Relaxed surfaces of SrO (P63/mmc)

Miller indices refer to the conventional cell with roughly a = 3.6 Å, c = 18.4 Å. A slab's termination, or an adsorbate's site, needn't be the most stable one. Unless it was free, the lattice is the bulk crystal's, which may come from another functional.

A (10-10) slab (18 O and 18 Sr atoms), relaxed in RPBE with the first 26 atoms held:
36
Lattice="3.6845 0 0 0 18.4907 0 0 0 28.1635" pbc="T T F"
O 1.842 0 10.891
O 1.842 9.245 10.891
Sr 1.842 13.868 10.891
Sr 0 1.525 11.954
Sr 0 7.72 11.954
O 0 12.292 11.954
O 0 15.444 11.954
O 1.842 3.047 13.018
O 1.842 6.198 13.018
Sr 1.842 10.771 13.018
Sr 1.842 16.965 13.018
O 0 0 14.082
Sr 0 4.623 14.082
O 0 9.245 14.082
Sr 0 13.868 14.082
Sr 1.842 1.525 15.145
Sr 1.842 7.72 15.145
O 1.842 12.292 15.145
O 1.842 15.444 15.145
O 0 3.047 16.209
O 0 6.198 16.209
Sr 0 10.771 16.209
Sr 0 16.965 16.209
O 1.842 0 17.273
Sr 1.842 4.623 17.273
O 1.842 9.245 17.273
Sr 0 13.868 7.959
O 1.842 12.35 8.788
O 1.842 15.386 8.788
Sr 0 10.712 9.9
Sr 0 17.024 9.9
Sr 0 1.466 18.264
Sr 0 7.779 18.264
O 1.842 3.104 19.375
O 1.842 6.141 19.375
Sr 0 4.623 20.205

A (10-10) slab (18 O and 18 Sr atoms), relaxed in RPBE with the first 28 atoms held:
36
Lattice="3.6845 0 0 0 18.4907 0 0 0 28.1635" pbc="T T F"
Sr 0 13.868 6.709
O 1.842 12.35 7.538
O 1.842 15.386 7.538
Sr 0 10.712 8.65
Sr 0 17.024 8.65
O 1.842 0 9.641
O 1.842 9.245 9.641
Sr 1.842 13.868 9.641
Sr 0 1.525 10.704
Sr 0 7.72 10.704
O 0 12.292 10.704
O 0 15.444 10.704
O 1.842 3.047 11.768
O 1.842 6.198 11.768
Sr 1.842 10.771 11.768
Sr 1.842 16.965 11.768
O 0 0 12.832
Sr 0 4.623 12.832
O 0 9.245 12.832
Sr 0 13.868 12.832
Sr 1.842 1.525 13.895
Sr 1.842 7.72 13.895
O 1.842 12.292 13.895
O 1.842 15.444 13.895
O 0 3.047 14.959
O 0 6.198 14.959
Sr 0 10.771 14.959
Sr 0 16.965 14.959
Sr 1.842 4.623 15.882
O 1.842 0.08 16.011
O 1.842 9.166 16.011
Sr 0 1.503 17.017
Sr 0 7.742 17.017
O 1.842 3.109 18.072
O 1.842 6.136 18.072
Sr 0 4.623 18.88

A (10-10) slab with C added as an adsorbate (1 C, 36 O and 36 Sr atoms, net moment 1.9 μB), relaxed in RPBE with the first 56 atoms held:
73
Lattice="7.369 0 0 0 18.4907 0 0 0 28.1635" pbc="T T F"
Sr 0 13.868 6.709
Sr 3.684 13.868 6.709
O 1.842 12.35 7.538
O 5.527 12.35 7.538
O 1.842 15.386 7.538
O 5.527 15.386 7.538
Sr 0 10.712 8.65
Sr 3.684 10.712 8.65
Sr 0 17.024 8.65
Sr 3.684 17.024 8.65
O 1.842 0 9.641
O 5.527 0 9.641
O 1.842 9.245 9.641
O 5.527 9.245 9.641
Sr 1.842 13.868 9.641
Sr 5.527 13.868 9.641
Sr 0 1.525 10.704
Sr 3.684 1.525 10.704
Sr 0 7.72 10.704
Sr 3.684 7.72 10.704
O 0 12.292 10.704
O 3.684 12.292 10.704
O 0 15.444 10.704
O 3.684 15.444 10.704
O 1.842 3.047 11.768
O 5.527 3.047 11.768
O 1.842 6.198 11.768
O 5.527 6.198 11.768
Sr 1.842 10.771 11.768
Sr 5.527 10.771 11.768
Sr 1.842 16.965 11.768
Sr 5.527 16.965 11.768
O 0 0 12.832
O 3.684 0 12.832
Sr 0 4.623 12.832
Sr 3.684 4.623 12.832
O 0 9.245 12.832
O 3.684 9.245 12.832
Sr 0 13.868 12.832
Sr 3.684 13.868 12.832
Sr 1.842 1.525 13.895
Sr 5.527 1.525 13.895
Sr 1.842 7.72 13.895
Sr 5.527 7.72 13.895
O 1.842 12.292 13.895
O 5.527 12.292 13.895
O 1.842 15.444 13.895
O 5.527 15.444 13.895
O 0 3.047 14.959
O 3.684 3.047 14.959
O 0 6.198 14.959
O 3.684 6.198 14.959
Sr 0 10.771 14.959
Sr 3.684 10.771 14.959
Sr 0 16.965 14.959
Sr 3.684 16.965 14.959
C 1.842 14.877 15.081
O 1.842 0.008 15.909
O 5.527 0.001 15.944
Sr 1.842 4.629 15.893
Sr 5.527 4.63 15.893
O 1.842 9.19 15.982
O 5.527 9.188 15.986
Sr 3.686 1.52 17.015
Sr 7.367 1.52 17.015
Sr 0 7.729 17.022
Sr 3.685 7.729 17.022
O 1.842 3.069 18.013
O 5.527 3.071 18.011
O 1.842 6.115 18.036
O 5.527 6.116 18.036
Sr 0 4.612 18.913
Sr 3.684 4.612 18.913

A (10-10) slab with C added as an adsorbate (1 C, 36 O and 36 Sr atoms, net moment 1.9 μB), relaxed in RPBE with the first 56 atoms held:
73
Lattice="7.369 0 0 0 18.4907 0 0 0 28.1635" pbc="T T F"
Sr 0 13.868 6.709
Sr 3.684 13.868 6.709
O 1.842 12.35 7.538
O 5.527 12.35 7.538
O 1.842 15.386 7.538
O 5.527 15.386 7.538
Sr 0 10.712 8.65
Sr 3.684 10.712 8.65
Sr 0 17.024 8.65
Sr 3.684 17.024 8.65
O 1.842 0 9.641
O 5.527 0 9.641
O 1.842 9.245 9.641
O 5.527 9.245 9.641
Sr 1.842 13.868 9.641
Sr 5.527 13.868 9.641
Sr 0 1.525 10.704
Sr 3.684 1.525 10.704
Sr 0 7.72 10.704
Sr 3.684 7.72 10.704
O 0 12.292 10.704
O 3.684 12.292 10.704
O 0 15.444 10.704
O 3.684 15.444 10.704
O 1.842 3.047 11.768
O 5.527 3.047 11.768
O 1.842 6.198 11.768
O 5.527 6.198 11.768
Sr 1.842 10.771 11.768
Sr 5.527 10.771 11.768
Sr 1.842 16.965 11.768
Sr 5.527 16.965 11.768
O 0 0 12.832
O 3.684 0 12.832
Sr 0 4.623 12.832
Sr 3.684 4.623 12.832
O 0 9.245 12.832
O 3.684 9.245 12.832
Sr 0 13.868 12.832
Sr 3.684 13.868 12.832
Sr 1.842 1.525 13.895
Sr 5.527 1.525 13.895
Sr 1.842 7.72 13.895
Sr 5.527 7.72 13.895
O 1.842 12.292 13.895
O 5.527 12.292 13.895
O 1.842 15.444 13.895
O 5.527 15.444 13.895
O 0 3.047 14.959
O 3.684 3.047 14.959
O 0 6.198 14.959
O 3.684 6.198 14.959
Sr 0 10.771 14.959
Sr 3.684 10.771 14.959
Sr 0 16.965 14.959
Sr 3.684 16.965 14.959
Sr 1.843 4.569 15.838
Sr 5.527 4.656 15.885
O 1.843 0.091 16.029
O 5.527 0.093 16.012
O 1.841 9.142 16.026
O 5.525 9.169 16.032
Sr 3.693 1.49 17.019
Sr 7.362 1.49 17.019
Sr 3.738 7.805 17.043
Sr 7.311 7.806 17.04
O 1.846 3.219 18.027
O 5.528 6.044 17.993
O 1.838 6.165 17.956
O 5.53 3.003 18.216
Sr 3.76 4.52 18.995
Sr 7.3 4.524 18.993
C 1.85 6.603 19.214
